Relaxed surfaces of Fe21Al2B6 (Fm-3m)

Miller indices refer to the conventional cell with roughly a = 10.6 Å. A slab's termination, or an adsorbate's site, needn't be the most stable one. Unless it was free, the lattice is the bulk crystal's, which may come from another functional.

A (111) slab (4 Al, 12 B and 42 Fe atoms, net moment 104.7 μB), relaxed in r2SCAN:
58
Lattice="7.5495 0 0 -3.7747 6.5381 0 0 0 25.0505" pbc="T T F"
Fe 2.085 1.204 7.125
Fe 5.465 1.204 7.125
Fe 3.775 4.131 7.125
Fe 0 2.629 7.364
Fe -1.498 5.223 7.364
Fe 1.498 5.223 7.364
B 3.775 0.132 7.754
B 2.002 3.203 7.754
B 5.547 3.203 7.754
Al 0 0 7.925
Fe 3.775 2.179 8.451
Fe 0 4.359 9.247
Fe 2.467 0.07 9.458
Fe 5.082 0.07 9.458
Fe 1.294 2.102 9.458
Fe 6.255 2.102 9.458
Fe 2.602 4.366 9.458
Fe 4.948 4.366 9.458
Fe 0 0 10.442
Al 3.775 2.179 10.912
B 0 1.955 11.152
B -2.082 5.561 11.152
B 2.082 5.561 11.152
Fe -1.292 3.613 11.546
Fe 1.292 3.613 11.546
Fe 0 5.851 11.546
Fe 1.753 1.012 11.823
Fe 5.797 1.012 11.823
Fe 3.775 4.514 11.823
Fe 0 2.024 13.228
Fe -2.022 5.526 13.228
Fe 2.022 5.526 13.228
Fe 3.775 0.688 13.505
Fe 2.483 2.925 13.505
Fe 5.067 2.925 13.505
B 1.693 0.977 13.899
B 5.857 0.977 13.899
B 3.775 4.584 13.899
Al 0 4.359 14.138
Fe 0 0 14.608
Fe -1.173 2.172 15.592
Fe 1.173 2.172 15.592
Fe -2.48 4.436 15.592
Fe 2.48 4.436 15.592
Fe -1.308 6.468 15.592
Fe 1.308 6.468 15.592
Fe 3.775 2.179 15.804
Fe 0 4.359 16.6
Al 0 0 17.126
B -1.773 3.335 17.297
B 1.773 3.335 17.297
B 0 6.406 17.297
Fe 2.277 1.315 17.687
Fe 5.272 1.315 17.687
Fe 3.775 3.909 17.687
Fe 0 2.407 17.926
Fe -1.69 5.335 17.926
Fe 1.69 5.335 17.926

A (110) slab (6 Al, 18 B and 63 Fe atoms, net moment 156.6 μB), relaxed in r2SCAN with the first 29 atoms held:
87
Lattice="7.5495 0 0 0 10.6766 0 0 0 24.2926" pbc="T T F"
Fe 3.775 5.338 10.845
Fe 1.302 1.841 10.975
Fe 6.248 1.841 10.975
Fe 1.302 8.836 10.975
Fe 6.248 8.836 10.975
Fe 0 4.111 11.409
B 1.699 5.338 11.372
B 5.851 5.338 11.372
Fe 0 6.566 11.409
B 2.076 0 11.749
B 5.473 0 11.749
Fe 3.775 1.228 11.711
Fe 3.775 9.449 11.711
Fe 2.473 3.498 12.146
Fe 5.076 3.498 12.146
Fe 2.473 7.179 12.146
Fe 5.076 7.179 12.146
Fe 0 0 12.276
Fe 2.038 1.228 13.448
Fe 5.511 1.228 13.448
B 3.775 2.402 13.448
Al 0 2.669 13.448
Fe 1.172 5.338 13.448
Fe 3.775 5.338 13.448
Fe 6.378 5.338 13.448
Al 0 8.007 13.448
B 3.775 8.274 13.448
Fe 2.038 9.449 13.448
Fe 5.511 9.449 13.448
Fe 0 0 7.311
Fe 2.554 3.535 7.274
Fe 4.996 3.535 7.274
Fe 2.554 7.141 7.274
Fe 4.996 7.141 7.274
B 2.103 0 7.612
B 5.447 0 7.612
Fe 3.775 1.234 7.559
Fe 3.775 9.443 7.559
Fe 0 4.018 7.863
B 1.653 5.338 7.915
B 5.896 5.338 7.915
Fe 0 6.659 7.863
Fe 1.365 1.826 8.378
Fe 6.184 1.826 8.378
Fe 1.365 8.85 8.378
Fe 6.184 8.85 8.378
Fe 3.775 5.338 8.472
Fe 1.71 4.104 9.639
Fe 5.839 4.104 9.639
Fe 1.71 6.573 9.639
Fe 5.839 6.573 9.639
Fe 0 0 9.704
Fe 2.614 0 9.68
Fe 4.936 0 9.68
Al 3.775 2.629 9.653
B 0 2.88 9.661
B 0 7.797 9.661
Al 3.775 8.048 9.653
Fe 0 0 14.621
Fe 2.499 3.517 14.759
Fe 5.051 3.517 14.759
Fe 2.499 7.16 14.759
Fe 5.051 7.16 14.759
B 2.057 0 15.121
B 5.492 0 15.121
Fe 3.775 1.21 15.14
Fe 3.775 9.466 15.14
Fe 0 4.14 15.49
B 1.737 5.338 15.527
B 5.813 5.338 15.527
Fe 0 6.536 15.49
Fe 1.349 1.847 16.017
Fe 6.201 1.847 16.017
Fe 1.349 8.83 16.017
Fe 6.201 8.83 16.017
Fe 3.775 5.338 16.298
Fe 0 0 17.05
Fe 2.633 0 17.142
Fe 4.917 0 17.142
Al 3.775 2.649 17.08
B 0 2.852 17.145
B 0 7.824 17.145
Al 3.775 8.028 17.08
Fe 1.674 4.03 17.217
Fe 5.875 4.03 17.217
Fe 1.674 6.646 17.217
Fe 5.875 6.646 17.217

A (100) slab (4 Al, 12 B and 42 Fe atoms, net moment 103.1 μB), relaxed in r2SCAN with the first 29 atoms held:
58
Lattice="7.5495 0 0 0 7.5495 0 0 0 24.2551" pbc="T T F"
Fe 0 0 10.006
Fe 2.603 0 10.006
Fe 4.946 0 10.006
B 2.076 2.076 10.006
B 5.473 2.076 10.006
Fe 0 2.603 10.006
Fe 0 4.946 10.006
B 2.076 5.473 10.006
B 5.473 5.473 10.006
Fe 3.775 2.038 11.234
Fe 2.038 3.775 11.234
Fe 5.511 3.775 11.234
Fe 3.775 5.511 11.234
Fe 1.302 1.302 11.847
Fe 6.248 1.302 11.847
Fe 1.302 6.248 11.847
Fe 6.248 6.248 11.847
B 3.775 3.775 12.408
Al 3.775 0 12.675
Al 0 3.775 12.675
B 0 0 12.942
Fe 2.473 2.473 13.504
Fe 5.076 2.473 13.504
Fe 2.473 5.076 13.504
Fe 5.076 5.076 13.504
Fe 1.736 0 14.117
Fe 5.813 0 14.117
Fe 0 1.736 14.117
Fe 0 5.813 14.117
Al 3.775 0 7.596
Al 0 3.775 7.596
B 0 0 7.687
B 3.775 3.775 7.88
Fe 1.386 1.386 8.099
Fe 6.163 1.386 8.099
Fe 1.386 6.163 8.099
Fe 6.163 6.163 8.099
Fe 3.775 2.043 8.781
Fe 2.043 3.775 8.781
Fe 5.507 3.775 8.781
Fe 3.775 5.507 8.781
Fe 3.775 1.182 15.284
B 1.671 1.671 15.35
B 5.878 1.671 15.35
Fe 1.182 3.775 15.284
Fe 3.775 3.775 15.274
Fe 6.368 3.775 15.284
B 1.671 5.878 15.35
B 5.878 5.878 15.35
Fe 3.775 6.368 15.284
Fe 1.9 0 16.606
Fe 5.65 0 16.606
Fe 0 1.9 16.606
Fe 0 5.65 16.606
Fe 2.522 2.522 17.092
Fe 5.028 2.522 17.092
Fe 2.522 5.028 17.092
Fe 5.028 5.028 17.092
